Relaxed point defects in Ti5ON4 (Immm)

Each is one defect in a periodic cell, named by the atoms that it adds and removes. Nearby atoms may have rearranged, and its site needn't be the most stable one. Unless it was free, the lattice is the bulk crystal's, which may come from another functional.

One interstitial He atom (HeN28O7Ti35), relaxed in r2SCAN with the lattice free:
71
Lattice="-3.0078 -8.4749 0 -10.5348 -14.8284 7.5425 -21.0696 -29.6568 0.0001" pbc="T T T"
O -20.787 -31.741 0.005
Ti -21.038 -29.664 0.004
O -18.06 -27.576 0.004
Ti -17.973 -25.503 0.004
O -15.022 -23.307 0.005
Ti -15.041 -21.197 0.004
Ti -12.052 -21.197 0.005
O -12.06 -19.077 0.004
Ti -12.03 -16.943 0.005
O -9.05 -14.853 0.004
Ti -6.123 -12.783 0.004
O -6.291 -10.588 0.005
Ti -6.023 -8.524 0.004
O -2.981 -6.378 0.004
He -1.495 -2.702 0.004
N -22.577 -33.898 1.501
N -19.55 -29.669 1.505
N -16.547 -25.433 1.499
N -13.544 -21.198 1.507
N -10.529 -16.959 1.495
N -7.541 -12.732 1.509
N -4.509 -8.5 1.492
Ti -22.578 -36.016 1.612
Ti -16.563 -27.552 1.614
Ti -16.509 -23.318 1.634
Ti -10.578 -19.085 1.632
Ti -10.521 -14.835 1.619
Ti -4.503 -6.386 1.58
Ti -25.586 -40.226 1.76
N -24.075 -36.025 3.029
Ti -24.082 -33.917 3.012
N -21.058 -31.789 3.037
Ti -21.072 -29.663 2.996
N -18.067 -27.555 3.028
Ti -18.056 -25.442 3.007
Ti -15.055 -25.431 2.955
N -15.028 -23.309 3.042
Ti -15.046 -21.195 3.009
N -12.056 -19.079 3.047
N -9.021 -14.844 3.026
Ti -9.021 -12.729 2.995
N -6.028 -10.609 3.036
Ti -6.019 -8.48 2.999
N -28.602 -42.383 4.523
N -25.563 -38.138 4.509
Ti -25.581 -36.023 4.542
N -22.59 -33.907 4.504
N -19.556 -29.672 4.525
N -16.563 -25.437 4.515
N -13.541 -21.196 4.522
Ti -13.547 -19.089 4.54
N -10.523 -16.961 4.515
Ti -7.521 -10.613 4.545
Ti -25.59 -40.259 4.596
Ti -19.556 -27.557 4.557
Ti -16.554 -23.309 4.552
Ti -10.537 -14.834 4.556
Ti -15.051 -25.397 5.791
Ti -27.098 -42.38 5.938
Ti -27.044 -38.146 5.918
Ti -21.113 -33.913 5.919
Ti -21.055 -29.664 5.932
Ti -12.043 -21.188 5.939
N -30.085 -44.497 6.046
N -24.079 -36.026 6.044
N -18.076 -27.56 6.042
Ti -15.038 -21.215 5.972
N -27.082 -40.262 6.053
N -21.064 -31.787 6.056
N -15.044 -23.329 6.059
N -12.043 -19.069 6.05

One Ti vacancy (N32O8Ti39), relaxed in r2SCAN:
79
Lattice="-8.9827 4.2356 0 1.4971 -6.3535 7.5157 -1.4971 6.3535 7.5157" pbc="T T T"
N -1.487 -0.006 1.498
N -7.495 4.241 1.498
Ti -4.491 2.118 1.584
Ti -3.032 0.009 2.941
Ti -5.95 4.227 2.941
N 0.005 -2.113 3.009
N -5.994 2.12 3.021
N -2.989 2.116 3.021
N -8.987 6.349 3.009
Ti 0 0 3.083
Ti -1.459 -2.076 4.548
N -4.479 0.005 4.518
N -1.526 0 4.474
Ti -4.491 2.118 4.511
N -7.456 4.235 4.474
N -4.504 4.231 4.518
Ti -7.524 6.311 4.548
Ti -1.466 2.074 4.553
Ti -7.517 2.161 4.553
Ti 0.014 -4.318 5.928
Ti -6.011 -0.018 5.916
Ti -2.904 0.003 5.885
Ti -6.078 4.233 5.885
Ti -2.972 4.253 5.916
Ti -8.996 8.553 5.928
N 0.001 -2.195 6.042
N -2.987 -2.115 6.022
N -5.985 2.115 6.029
N -2.998 2.12 6.029
N -8.984 6.431 6.042
N -5.995 6.35 6.022
O -1.492 -4.223 7.509
Ti -4.484 -2.118 7.526
Ti -1.462 -2.044 7.482
O -7.489 0.025 7.525
O -4.48 0.001 7.506
O -1.542 0 7.548
Ti -1.461 2.041 7.474
Ti -4.491 2.118 7.548
Ti -7.522 2.195 7.474
O -7.44 4.235 7.548
O -4.503 4.234 7.506
O -1.494 4.21 7.525
Ti -7.52 6.279 7.482
Ti -4.499 6.354 7.526
O -7.49 8.459 7.509
N -2.963 -2.112 8.976
N 0.008 -2.133 9.005
N -6.003 2.112 9.005
N -2.98 2.123 9.005
N -6.02 6.348 8.976
N -8.99 6.368 9.005
Ti -0.012 -4.257 9.128
Ti -5.969 0.001 9.119
Ti -3.016 0.011 9.12
Ti 0 0 9.052
Ti -5.966 4.224 9.12
Ti -3.014 4.235 9.119
Ti -8.97 8.492 9.128
Ti -1.497 -2.125 10.505
N -1.493 -0.004 10.514
Ti -7.475 2.122 10.523
Ti -4.491 2.118 10.515
Ti -1.508 2.113 10.523
N -7.49 4.239 10.514
Ti -7.486 6.361 10.505
N -4.512 -0.005 10.554
N -4.47 4.241 10.554
N 0.002 -2.13 12.01
Ti -3.003 -0.011 12.034
Ti 0 0 12.033
N -5.99 2.114 12.027
N -2.992 2.121 12.027
Ti -5.979 4.246 12.034
N -8.985 6.365 12.01
Ti -4.491 2.118 13.423
N -1.506 -0.032 13.536
N -7.477 4.268 13.536
Ti 0 0 15.025
